Relaxed surfaces of Zr3O5Cl2 (C2/m)

Miller indices refer to the conventional cell with roughly a = 12.3 Å, b = 3.6 Å, c = 13.9 Å, beta = 97.0°. A slab's termination, or an adsorbate's site, needn't be the most stable one. Unless it was free, the lattice is the bulk crystal's, which may come from another functional.

A (001) slab (4 Cl, 10 O and 6 Zr atoms), relaxed in r2SCAN:
20
Lattice="3.5967 0 0 -1.7984 6.1596 0 0 0 26.0558" pbc="T T F"
Cl 1.798 2.854 7.5
Cl 0 0.072 8.327
Zr 0 2.381 9.355
O 0 4.379 9.838
O 1.798 2.678 10.378
Zr 1.798 5.037 10.72
O 0 1.061 11.071
O 0 5.667 11.92
Zr 1.798 1.604 12.304
O 1.798 3.946 12.632
O 0 2.213 13.424
Zr 0 4.555 13.752
O 1.798 0.492 14.136
O 1.798 5.099 14.984
Zr 0 1.123 15.336
O 0 3.481 15.677
O 1.798 1.78 16.218
Zr 1.798 3.778 16.7
Cl 1.798 6.088 17.729
Cl 0 3.306 18.555
